Relaxed crystal structures

Ag2ZnSiTe3S (Cm), relaxed in r2SCAN:
{"group": "Cm", "cell": {"a": 8.204, "b": 8.415, "c": 7.517, "beta": 122.41}, "sites": [["Ag", "4b", 0, 0.2195, 0], ["Zn", "2a", 0.4787, 0, 0.4684], ["Si", "2a", 0.0066, 0, 0.4677], ["Te", "2a", 0.6375, 0, 0.2297], ["Te", "4b", 0.1067, 0.24, 0.7062], ["S", "2a", 0.1276, 0, 0.2729]]}

Ag2ZnSiSe3S (Cm), relaxed in r2SCAN:
{"group": "Cm", "cell": {"a": 7.694, "b": 7.804, "c": 7.272, "beta": 121.69}, "sites": [["Ag", "4b", 0, 0.2292, 0], ["Zn", "2a", 0.492, 0, 0.4856], ["Si", "2a", -0.0004, 0, 0.4861], ["Se", "2a", 0.6496, 0, 0.261], ["Se", "4b", 0.1046, 0.2355, 0.7069], ["S", "2a", 0.1283, 0, 0.2858]]}
